Relaxed point defects in CdIn4As4Se (R3m)

Each is one defect in a periodic cell, named by the atoms that it adds and removes. Nearby atoms may have rearranged, and its site needn't be the most stable one. Unless it was free, the lattice is the bulk crystal's, which may come from another functional.

One interstitial H atom (As28Cd7HIn28Se7, charge +1), relaxed in HSE06:
71
Lattice="-8.5987 -7.4467 0 2.1497 -11.17 0 0 -2.4822 17.6174" pbc="T T T"
Cd -2.179 -11.161 0.001
Cd -6.459 -11.148 0.004
Cd -4.306 -7.437 -0.001
As -3.978 -14.671 2.493
As -6.464 -18.671 2.579
As -6.445 -11.134 2.605
As -2.117 -11.107 2.602
As -4.352 -7.42 2.6
As -0.09 -7.376 2.583
As -2.096 -3.714 2.595
H -5.133 -15.425 3.159
In -0.022 -12.437 3.488
In -4.265 -12.257 3.525
In -6.449 -8.683 3.523
In -2.213 -8.65 3.487
In -4.173 -4.984 3.512
In 0.044 -4.923 3.523
In -6.955 -16.395 3.655
As -4.317 -12.388 6.149
As -0.024 -12.384 6.131
As -6.474 -8.682 6.15
As -2.178 -8.665 6.131
As -4.322 -4.938 6.139
As -6.489 -16.117 6.198
As -0.041 -4.935 6.15
In -4.3 -17.384 6.99
In -6.48 -13.607 6.997
In -2.156 -13.634 7.005
In -4.31 -9.914 7.015
In -0.052 -9.928 7.045
In -2.176 -6.2 7.012
In -0.029 -2.462 7.013
As -4.318 -17.354 9.633
As -6.467 -13.638 9.639
As -2.169 -13.634 9.645
As -2.171 -6.186 9.649
As -4.319 -9.907 9.651
As -0.027 -9.914 9.671
As -0.02 -2.465 9.65
In -6.455 -18.607 10.498
In -4.31 -14.883 10.5
In -6.46 -11.163 10.496
In -2.173 -11.164 10.512
In -4.314 -7.432 10.505
In -0.014 -7.432 10.503
In -2.163 -3.712 10.505
As -6.462 -18.601 13.146
As -4.315 -14.882 13.149
As -0.013 -14.882 13.15
As -6.463 -11.159 13.144
As -0.016 -7.432 13.15
As -2.168 -11.158 13.155
As -4.315 -7.43 13.152
In -6.459 -16.129 13.979
In -2.156 -16.126 13.985
In -4.309 -12.409 13.984
In -0.007 -12.407 13.97
In -6.457 -8.686 13.972
In -2.159 -8.683 13.982
In -0.005 -4.959 13.982
Se -6.484 -16.114 16.606
Se -2.161 -16.121 16.604
Se -4.318 -12.396 16.604
Se -0.032 -12.406 16.593
Se -6.472 -8.696 16.599
Se -2.168 -8.674 16.603
Se -0.012 -4.952 16.602
Cd -4.339 -17.385 17.524
Cd 2.11 -13.638 17.586
Cd -0.023 -9.94 17.59
Cd -2.155 -6.195 17.61

One interstitial H atom (As28Cd7HIn28Se7, atomic moments summing to 0.5 μB), relaxed in HSE06:
71
Lattice="-8.5987 -7.4467 0 2.1497 -11.17 0 0 -2.4822 17.6174" pbc="T T T"
Cd -6.466 -11.151 0.019
Cd -2.182 -11.165 0.012
Cd -4.311 -7.433 0.008
Cd -2.162 -3.715 0.004
As -3.943 -14.658 2.486
As -6.481 -18.681 2.581
As -6.432 -11.141 2.615
As -2.111 -11.085 2.605
As -4.369 -7.416 2.605
As -0.089 -7.381 2.584
As -2.085 -3.714 2.6
H -5.145 -15.389 3.148
In -0.032 -12.429 3.487
In -4.245 -12.253 3.518
In -6.466 -8.681 3.514
In -2.216 -8.626 3.483
In -4.165 -4.978 3.505
In 0.051 -4.927 3.514
In -6.876 -16.352 3.611
As -4.321 -12.391 6.142
As -0.029 -12.38 6.128
As -6.479 -8.68 6.14
As -2.183 -8.663 6.126
As -4.322 -4.94 6.132
As -0.038 -4.942 6.142
As -6.497 -16.13 6.184
In -4.308 -17.376 6.987
In -6.482 -13.621 6.992
In -2.159 -13.631 7.003
In -4.315 -9.914 7.011
In -0.052 -9.918 7.049
In -2.178 -6.198 7.01
In -0.033 -2.461 7.005
As -4.315 -17.352 9.633
As -6.471 -13.634 9.633
As -2.176 -13.628 9.643
As -4.322 -9.904 9.649
As -2.166 -6.183 9.648
As -0.023 -2.46 9.644
As -0.032 -9.918 9.678
In -6.454 -18.599 10.501
In -4.316 -14.876 10.499
In -6.464 -11.155 10.498
In -2.178 -11.156 10.523
In -4.311 -7.423 10.507
In -0.013 -7.432 10.502
In -2.165 -3.701 10.503
As -6.458 -18.619 13.147
As -4.319 -14.893 13.145
As -6.46 -11.172 13.144
As -4.31 -7.444 13.149
As -0.013 -7.444 13.144
As -2.161 -3.723 13.144
As -2.168 -11.177 13.161
In -6.459 -16.142 13.977
In -2.154 -16.133 13.984
In -4.311 -12.418 13.999
In -0.004 -12.416 13.977
In -6.452 -8.694 13.98
In -2.154 -8.693 13.98
In -0.004 -4.968 13.988
Se -6.487 -16.121 16.606
Se -2.159 -16.124 16.604
Se -4.324 -12.403 16.621
Se -0.034 -12.412 16.603
Se -6.478 -8.697 16.608
Se -2.175 -8.678 16.602
Se -0.015 -4.962 16.61
Cd -4.336 -17.379 17.536
Cd 2.107 -13.642 17.599
Cd -0.031 -9.936 17.599

One interstitial H atom (As28Cd7HIn28Se7, charge -1), relaxed in HSE06:
71
Lattice="-8.5987 -7.4467 0 2.1497 -11.17 0 0 -2.4822 17.6174" pbc="T T T"
As -6.464 -18.611 2.595
As -4.299 -14.891 2.585
As -6.455 -11.159 2.592
As -2.16 -11.165 2.583
As -0.013 -7.456 2.585
As -4.304 -7.446 2.59
As -2.159 -3.723 2.578
In -4.299 -12.423 3.443
In -0.004 -12.42 3.447
In -0.001 -4.976 3.43
In -6.439 -16.133 3.45
In -6.452 -8.688 3.455
In -2.154 -8.696 3.457
In -4.298 -4.972 3.453
As -6.45 -16.118 6.103
As -4.302 -12.41 6.093
As -0.002 -12.4 6.094
As -6.458 -8.677 6.105
As -2.167 -8.681 6.1
As -4.297 -4.964 6.106
As -0.002 -4.964 6.078
In -4.296 -17.374 6.981
In -2.139 -13.654 6.96
In -6.448 -13.642 6.978
In -4.306 -9.94 6.965
In -0.004 -9.918 6.952
In -2.133 -6.209 6.975
In -0.001 -2.497 6.956
As -4.305 -17.381 9.626
As -2.138 -13.651 9.6
As -6.461 -13.619 9.625
As -4.31 -9.937 9.606
As -0.016 -9.9 9.588
As -2.118 -6.216 9.617
As -0.008 -2.516 9.592
In -6.484 -18.651 10.413
In -4.3 -14.881 10.449
In -2.14 -11.173 10.472
In -4.27 -7.459 10.459
In -2.151 -3.747 10.505
In -6.447 -11.152 10.558
In 0.036 -7.456 10.564
As -6.602 -18.703 13.02
As -4.265 -14.783 13.077
As -2.163 -11.159 13.116
As -4.193 -7.473 13.088
As -2.178 -3.828 13.143
As -6.49 -10.954 13.193
As 0.232 -7.509 13.2
In -0.076 -12.527 13.916
In -4.376 -12.309 13.921
In -1.996 -8.66 13.908
In 0.067 -4.99 13.905
In -2.245 -16.201 13.973
In -6.098 -16.363 14.078
In -6.473 -8.324 14.075
H -4.406 -17.452 14.683
Se -2.17 -8.691 16.547
Se -2.158 -16.135 16.596
Se -4.303 -12.418 16.557
Se -0.018 -12.41 16.551
Se -0.019 -4.965 16.556
Se -6.491 -16.109 16.66
Se -6.471 -8.728 16.664
Cd -4.324 -17.386 17.584
Cd -2.15 -13.651 17.594
Cd 2.1 -13.68 17.609
Cd -6.468 -13.606 17.607
Cd -4.291 -9.957 17.603
Cd -0.045 -9.935 17.598
Cd -2.149 -6.221 17.587
